Relaxed surfaces of SrBi2 (Cmcm)

Miller indices refer to the conventional cell with roughly a = 4.9 Å, b = 17.9 Å, c = 4.6 Å. A slab's termination, or an adsorbate's site, needn't be the most stable one. Unless it was free, the lattice is the bulk crystal's, which may come from another functional.

A (130) slab (16 Bi and 8 Sr atoms), relaxed in r2SCAN+rVV10:
24
Lattice="4.5588 0 0 0 11.5702 0 0 0 28.8243" pbc="T T F"
Bi 1.14 1.514 7.723
Bi 1.14 8.226 7.756
Sr 1.14 4.83 8.223
Sr 3.419 10.602 9.2
Bi 3.419 7.019 9.477
Bi 3.419 2.44 9.606
Bi 1.14 0.105 11.653
Bi 1.14 4.581 11.675
Sr 1.14 8.034 11.839
Sr 3.419 2.228 13.18
Bi 3.419 10.193 13.221
Bi 3.419 5.677 13.456
Bi 1.14 7.712 15.369
Bi 1.14 3.196 15.603
Sr 1.14 11.161 15.645
Sr 3.419 5.355 16.985
Bi 3.419 8.808 17.149
Bi 3.419 1.714 17.172
Bi 1.14 10.949 19.218
Bi 1.14 6.37 19.347
Sr 1.14 2.787 19.625
Sr 3.419 8.559 20.601
Bi 3.419 0.305 21.101
Bi 3.419 5.163 21.068

A (021) slab (16 Bi and 8 Sr atoms), relaxed in r2SCAN+rVV10:
24
Lattice="4.9056 0 0 2.4528 10.0252 0 0 0 30.5882" pbc="T T F"
Bi 4.906 6.787 7.719
Bi 4.906 2.363 8.462
Sr 2.453 8.98 8.759
Sr 2.453 4.835 9.226
Bi 2.453 1.278 10.095
Bi 4.906 7.284 10.659
Bi 4.906 4.336 11.691
Bi 4.906 0.322 12.392
Sr 2.453 6.949 13.067
Sr 2.453 2.683 13.458
Bi 4.906 9.295 14.155
Bi 4.906 5.253 14.729
Bi 4.906 2.36 15.859
Bi 2.453 8.343 16.433
Sr 2.453 4.929 17.13
Sr 2.453 0.664 17.521
Bi 4.906 7.291 18.196
Bi 4.906 3.277 18.897
Bi 4.906 0.329 19.929
Bi 2.453 6.334 20.493
Sr 2.453 2.778 21.362
Sr 4.906 8.658 21.829
Bi 4.906 5.249 22.126
Bi 4.906 0.825 22.87

A (010) slab (8 Bi and 4 Sr atoms), relaxed in r2SCAN+rVV10:
12
Lattice="4.5588 0 0 0 4.9056 0 0 0 31.1079" pbc="T T F"
Bi 2.651 0.11 7.679
Sr 0.372 2.54 8.07
Bi 2.651 0.251 10.669
Bi 0.372 2.325 11.365
Sr 0.369 4.755 13.743
Bi 2.648 2.299 14.456
Bi 0.369 2.3 16.662
Sr 2.649 4.756 17.373
Bi 2.654 2.326 19.753
Bi 0.374 0.253 20.448
Sr 2.655 2.541 23.048
Bi 0.375 0.11 23.439

A (131) slab (20 Bi and 10 Sr atoms), relaxed in r2SCAN+rVV10:
30
Lattice="6.6968 0 0 1.3066 10.2379 0 0 0 27.4541" pbc="T T F"
Bi 4.576 7.196 7.442
Sr 6.148 4.1 7.775
Bi 4.834 0.66 7.968
Bi 2.801 4.809 7.99
Sr 1.274 8.005 8.002
Bi 1.157 1.053 8.157
Sr 3.095 2.565 10.609
Bi 1.339 5.795 10.633
Bi 2.893 9.544 10.792
Sr 4.676 6.533 10.867
Bi 6.054 9.787 10.854
Bi 6.439 3.171 10.996
Bi 4.871 4.226 13.549
Sr 6.633 0.93 13.551
Bi 6.554 7.86 13.676
Bi 2.92 8.149 13.778
Bi 3.296 1.545 13.905
Sr 1.534 4.841 13.903
Bi 1.728 2.599 16.458
Bi 3.42 6.222 16.6
Sr 4.798 9.475 16.587
Bi 6.581 6.465 16.662
Sr 5.072 3.206 16.845
Bi 1.438 10.213 16.821
Bi 7.01 4.718 19.297
Bi 5.367 0.962 19.464
Bi 3.334 5.11 19.486
Sr 1.503 8.004 19.453
Sr 2.019 1.671 19.679
Bi 4.898 8.812 20.012
